Relaxed structures from a DFT study of Nb(CH3NCH2)(N(CH3)2) adsorbed on Si-terminated NbSi2(10-12)

They can include metastable forms and reference structures, such as a clean host or a free molecule. Learned potentials proposed many of the starting structures, and made any amorphous part.

A slab (C4H11N2Nb28Si60), relaxed in rev-vdW-DF2 with the first 45 atoms held:
105
Lattice="14.3393 0 0 -4.658 10.7008 0 0 0 25" pbc="T T F"
Si 10.837 1.617 6
Si 6.56 2.243 6.037
Si -0.275 5.184 6
Si 9.787 5.81 6.037
Si 2.952 8.751 6
Si -1.325 9.377 6.037
Si 13.782 0.504 6.487
Si 2.67 4.071 6.487
Si 5.897 7.638 6.487
Nb 8.364 0.541 6.881
Si 4.105 1.081 6.863
Nb 11.592 4.108 6.881
Si 7.332 4.648 6.863
Nb 0.479 7.674 6.881
Si 10.559 8.215 6.863
Nb 0.284 2.986 7.313
Nb 3.511 6.553 7.313
Nb 6.738 10.12 7.313
Nb 1.702 0.082 7.744
Nb 4.929 3.648 7.744
Nb 8.156 7.215 7.744
Si 9.119 3.031 7.763
Si -1.993 6.598 7.763
Si 1.234 10.165 7.763
Si 12.238 1.901 8.138
Si 1.126 5.468 8.138
Si 4.353 9.035 8.138
Si 6.803 2.023 8.588
Si 2.526 2.649 8.626
Si 10.03 5.59 8.588
Si 5.753 6.216 8.626
Si -1.082 9.157 8.588
Si 8.981 9.783 8.626
Si 9.748 0.911 9.076
Si -1.364 4.478 9.076
Si 1.863 8.045 9.076
Nb 4.331 0.947 9.47
Si 0.071 1.487 9.451
Nb 7.558 4.514 9.47
Si 3.298 5.054 9.451
Nb 10.785 8.081 9.47
Si 6.525 8.621 9.451
Nb 10.589 3.393 9.901
Nb -0.523 6.96 9.901
Nb 2.704 10.526 9.901
Nb 11.999 0.467 10.324
Si 5.061 3.412 10.315
Nb 0.884 4.06 10.314
Si 8.319 7.005 10.319
Si -2.808 10.551 10.318
Nb 4.124 7.631 10.363
Si 8.198 2.306 10.725
Si 11.451 5.88 10.716
Si 0.311 9.445 10.714
Si 6.033 5.985 11.118
Si 2.713 2.418 11.244
Si 12.838 3.051 11.163
Si 1.746 6.671 11.217
Si 9.194 9.557 11.24
Si 4.957 10.239 11.223
Si 8.965 4.906 11.638
Si 5.721 1.333 11.72
Si -2.189 8.459 11.723
Nb 0.291 1.363 12.038
Si 10.393 1.887 12.018
Nb 3.516 4.922 12.035
Nb 6.793 8.512 12.017
Si -0.664 5.481 12.201
Si 2.51 9.052 12.193
Nb 3.352 0.202 12.401
Nb 6.548 3.803 12.411
Nb 9.802 7.332 12.416
Si 1.117 3.803 12.939
Nb 11.187 4.448 12.852
Nb 0.061 8.023 12.883
Si 12.185 0.324 13.032
Nb 7.997 0.963 12.992
Si 4.908 6.824 13.112
Si 4.178 2.619 13.212
Si 7.45 6.201 13.248
Si -3.718 9.771 13.217
Si 4.617 9.166 13.39
Si 12.97 2.692 13.578
Si 8.766 3.484 13.619
Si 1.622 6.121 13.593
Si -2.214 6.856 13.614
Si 0.993 10.435 13.601
Nb 10.534 1.953 14.608
N 8.855 0.557 15.025
C 4.531 9.821 15.179
H 3.691 9.297 15.678
H 5.443 9.642 15.783
H 7.78 2.072 16.076
C 8.076 1.022 16.197
H 7.159 0.415 16.301
H 11.845 1.079 16.338
N 10.763 2.911 16.325
H 9.866 4.791 16.428
C 11.686 1.996 16.972
C 10.578 4.175 16.993
H 8.673 0.924 17.123
H 12.691 2.435 17.119
H 11.536 4.728 17.067
H 11.297 1.624 17.939
H 10.19 4.031 18.02

A slab (C4H11N2Nb28Si60), relaxed in rev-vdW-DF2 with the first 45 atoms held:
105
Lattice="14.3393 0 0 -4.658 10.7008 0 0 0 25" pbc="T T F"
Si 10.837 1.617 6
Si 6.56 2.243 6.037
Si -0.275 5.184 6
Si 9.787 5.81 6.037
Si 2.952 8.751 6
Si -1.325 9.377 6.037
Si 13.782 0.504 6.487
Si 2.67 4.071 6.487
Si 5.897 7.638 6.487
Nb 8.364 0.541 6.881
Si 4.105 1.081 6.863
Nb 11.592 4.108 6.881
Si 7.332 4.648 6.863
Nb 0.479 7.674 6.881
Si 10.559 8.215 6.863
Nb 0.284 2.986 7.313
Nb 3.511 6.553 7.313
Nb 6.738 10.12 7.313
Nb 1.702 0.082 7.744
Nb 4.929 3.648 7.744
Nb 8.156 7.215 7.744
Si 9.119 3.031 7.763
Si -1.993 6.598 7.763
Si 1.234 10.165 7.763
Si 12.238 1.901 8.138
Si 1.126 5.468 8.138
Si 4.353 9.035 8.138
Si 6.803 2.023 8.588
Si 2.526 2.649 8.626
Si 10.03 5.59 8.588
Si 5.753 6.216 8.626
Si -1.082 9.157 8.588
Si 8.981 9.783 8.626
Si 9.748 0.911 9.076
Si -1.364 4.478 9.076
Si 1.863 8.045 9.076
Nb 4.331 0.947 9.47
Si 0.071 1.487 9.451
Nb 7.558 4.514 9.47
Si 3.298 5.054 9.451
Nb 10.785 8.081 9.47
Si 6.525 8.621 9.451
Nb 10.589 3.393 9.901
Nb -0.523 6.96 9.901
Nb 2.704 10.526 9.901
Nb 12.003 0.475 10.314
Si 5.077 3.416 10.317
Nb 0.889 4.058 10.322
Si 8.315 7 10.316
Nb 4.121 7.644 10.331
Si -2.805 10.552 10.32
Si 8.201 2.308 10.723
Si 11.444 5.886 10.717
Si 0.333 9.435 10.712
Si 12.846 3.048 11.144
Si 2.721 2.416 11.244
Si 5.964 5.989 11.217
Si 1.726 6.64 11.185
Si 9.188 9.559 11.242
Si 4.948 10.234 11.191
Si 5.731 1.32 11.712
Si 8.965 4.914 11.668
Si -2.18 8.453 11.724
Nb 0.302 1.374 12.045
Si 10.374 1.857 12.005
Nb 6.773 8.521 12.031
Nb 3.524 4.926 12.051
Si -0.659 5.473 12.206
Si 2.605 9.025 12.267
Nb 3.368 0.199 12.398
Nb 6.581 3.783 12.412
Nb 9.809 7.34 12.408
Nb 11.213 4.402 12.832
Si 4.429 7.229 12.941
Nb 0.078 8.026 12.877
Si 12.212 0.387 12.956
Nb 8.022 0.956 12.997
Si 1.131 3.824 12.964
Si 4.195 2.624 13.202
Si 7.416 6.217 13.188
Si -3.706 9.774 13.204
Si 1.675 6.179 13.589
Si -2.195 6.834 13.605
Si 4.872 9.46 13.558
Si 1.018 10.44 13.6
Si 13.075 2.788 13.703
Si 8.836 3.52 13.657
Nb 10.599 1.877 14.488
N 8.829 0.766 15.1
H 13.341 0.301 15.415
C 4.617 10.071 15.352
N 12.679 2.323 15.475
H 3.804 9.486 15.827
H 12.282 4.359 15.923
H 7.725 2.325 16.031
H 5.498 10.006 16.029
C 13.318 1.153 16.11
C 8.084 1.31 16.251
H 0.017 1.388 16.402
C 12.706 3.47 16.41
H 7.205 0.675 16.464
H -0.596 3.692 16.718
H 12.762 0.859 17.018
H 8.717 1.336 17.16
H 12.117 3.241 17.315

A slab (C4H11N2Nb28Si60), relaxed in rev-vdW-DF2 with the first 45 atoms held:
105
Lattice="14.3393 0 0 -4.658 10.7008 0 0 0 25" pbc="T T F"
Si 10.837 1.617 6
Si 6.56 2.243 6.037
Si -0.275 5.184 6
Si 9.787 5.81 6.037
Si 2.952 8.751 6
Si -1.325 9.377 6.037
Si 13.782 0.504 6.487
Si 2.67 4.071 6.487
Si 5.897 7.638 6.487
Nb 8.364 0.541 6.881
Si 4.105 1.081 6.863
Nb 11.592 4.108 6.881
Si 7.332 4.648 6.863
Nb 0.479 7.674 6.881
Si 10.559 8.215 6.863
Nb 0.284 2.986 7.313
Nb 3.511 6.553 7.313
Nb 6.738 10.12 7.313
Nb 1.702 0.082 7.744
Nb 4.929 3.648 7.744
Nb 8.156 7.215 7.744
Si 9.119 3.031 7.763
Si -1.993 6.598 7.763
Si 1.234 10.165 7.763
Si 12.238 1.901 8.138
Si 1.126 5.468 8.138
Si 4.353 9.035 8.138
Si 6.803 2.023 8.588
Si 2.526 2.649 8.626
Si 10.03 5.59 8.588
Si 5.753 6.216 8.626
Si -1.082 9.157 8.588
Si 8.981 9.783 8.626
Si 9.748 0.911 9.076
Si -1.364 4.478 9.076
Si 1.863 8.045 9.076
Nb 4.331 0.947 9.47
Si 0.071 1.487 9.451
Nb 7.558 4.514 9.47
Si 3.298 5.054 9.451
Nb 10.785 8.081 9.47
Si 6.525 8.621 9.451
Nb 10.589 3.393 9.901
Nb -0.523 6.96 9.901
Nb 2.704 10.526 9.901
Nb 12.006 0.475 10.298
Si 5.064 3.415 10.299
Nb 0.888 4.062 10.316
Si 8.321 6.983 10.322
Nb 4.115 7.645 10.326
Si -2.791 10.55 10.311
Si 8.203 2.29 10.722
Si 11.436 5.877 10.735
Si 0.338 9.436 10.715
Si 2.732 2.429 11.243
Si 12.846 3.05 11.16
Si 5.941 6.013 11.209
Si 1.724 6.635 11.177
Si 9.192 9.55 11.232
Si 4.952 10.2 11.169
Si 5.707 1.325 11.714
Si -2.182 8.46 11.71
Si 8.958 4.856 11.777
Nb 0.336 1.361 12.011
Si 10.414 1.888 12.025
Nb 3.539 4.952 12.038
Nb 6.777 8.536 12.042
Si -0.662 5.469 12.214
Si 2.576 9.043 12.243
Nb 3.358 0.199 12.402
Nb 6.51 3.797 12.382
Nb 9.802 7.332 12.409
Si 12.253 0.301 12.938
Nb 7.998 0.897 12.902
Si 1.167 3.832 12.936
Nb 0.071 8.021 12.87
Nb 11.233 4.389 12.973
Si 4.388 7.377 12.962
Si 4.184 2.633 13.21
Si 7.326 6.249 13.188
Si -3.714 9.774 13.199
Si 13.048 2.606 13.552
Si 1.732 6.22 13.586
Si -2.203 6.886 13.607
Si 4.992 9.775 13.566
Si 1.036 10.44 13.614
Si 8.536 3.318 13.801
Nb 10.699 1.813 14.573
N 10.703 3.953 15.111
C 9.277 4.258 15.309
H 9.079 5.351 15.265
H 8.656 10.668 15.795
H -1.741 4.171 16.041
N 11.407 0.767 16.106
C 11.541 4.398 16.234
H 8.893 3.892 16.285
H 11.437 5.49 16.37
H 9.411 1.361 16.523
C 7.842 10.629 16.533
H 7.516 9.575 16.634
C 10.26 0.8 16.997
H 11.232 3.901 17.173
H 5.201 10.491 17.203
H 12.895 0.255 17.513
H 10.482 1.314 17.951

A slab (C4H11N2Nb28Si60), relaxed in rev-vdW-DF2 with the first 45 atoms held:
105
Lattice="14.3393 0 0 -4.658 10.7008 0 0 0 25" pbc="T T F"
Si 10.837 1.617 6
Si 6.56 2.243 6.037
Si -0.275 5.184 6
Si 9.787 5.81 6.037
Si 2.952 8.751 6
Si -1.325 9.377 6.037
Si 13.782 0.504 6.487
Si 2.67 4.071 6.487
Si 5.897 7.638 6.487
Nb 8.364 0.541 6.881
Si 4.105 1.081 6.863
Nb 11.592 4.108 6.881
Si 7.332 4.648 6.863
Nb 0.479 7.674 6.881
Si 10.559 8.215 6.863
Nb 0.284 2.986 7.313
Nb 3.511 6.553 7.313
Nb 6.738 10.12 7.313
Nb 1.702 0.082 7.744
Nb 4.929 3.648 7.744
Nb 8.156 7.215 7.744
Si 9.119 3.031 7.763
Si -1.993 6.598 7.763
Si 1.234 10.165 7.763
Si 12.238 1.901 8.138
Si 1.126 5.468 8.138
Si 4.353 9.035 8.138
Si 6.803 2.023 8.588
Si 2.526 2.649 8.626
Si 10.03 5.59 8.588
Si 5.753 6.216 8.626
Si -1.082 9.157 8.588
Si 8.981 9.783 8.626
Si 9.748 0.911 9.076
Si -1.364 4.478 9.076
Si 1.863 8.045 9.076
Nb 4.331 0.947 9.47
Si 0.071 1.487 9.451
Nb 7.558 4.514 9.47
Si 3.298 5.054 9.451
Nb 10.785 8.081 9.47
Si 6.525 8.621 9.451
Nb 10.589 3.393 9.901
Nb -0.523 6.96 9.901
Nb 2.704 10.526 9.901
Nb 11.999 0.49 10.313
Si 5.086 3.435 10.314
Nb 0.893 4.071 10.328
Si 8.309 6.984 10.32
Nb 4.114 7.605 10.326
Si -2.819 10.548 10.311
Si 8.226 2.312 10.714
Si 11.443 5.872 10.713
Si 0.315 9.438 10.723
Si 2.751 2.428 11.204
Si 12.842 3.077 11.188
Si 5.962 5.991 11.241
Si 1.728 6.664 11.198
Si 4.954 10.185 11.164
Si 9.169 9.547 11.252
Si 5.737 1.353 11.642
Si 8.936 4.887 11.718
Si -2.15 8.454 11.716
Nb 0.292 1.355 12.041
Nb 3.555 4.95 12.023
Nb 6.749 8.499 12.04
Si 2.506 9.025 12.023
Si 10.449 1.916 12.205
Si -0.627 5.455 12.253
Nb 3.335 0.224 12.395
Nb 6.582 3.769 12.407
Nb 9.822 7.331 12.401
Si 12.228 0.248 12.939
Nb 7.965 0.884 12.853
Si 1.255 3.598 12.946
Nb 11.195 4.456 12.877
Si 4.279 7.477 13.033
Nb 0.128 8.095 13.012
Si 4.208 2.641 13.201
Si 7.408 6.207 13.202
Si -3.678 9.752 13.203
Si 1.593 5.83 13.527
Si 12.777 2.588 13.586
Si 8.908 3.295 13.617
Si -2.212 6.86 13.596
Si 5.107 9.846 13.583
Si 0.878 10.642 13.619
Nb 2.657 9.152 14.624
N 0.948 7.809 15.096
C 1.352 6.401 15.322
H 0.506 5.826 15.749
H 2.214 6.289 16.01
H -0.191 9.331 16.06
C 0.139 8.299 16.234
N 2.886 10.109 16.342
H 6.608 1.269 16.445
H -0.757 7.665 16.355
H 3.99 8.292 16.37
C 7.324 0.664 17.016
C 3.814 9.208 16.999
H 8.269 1.235 17.107
H 0.727 8.265 17.171
H 4.812 9.66 17.152
H 6.925 0.505 18.036
H 3.422 8.837 17.965
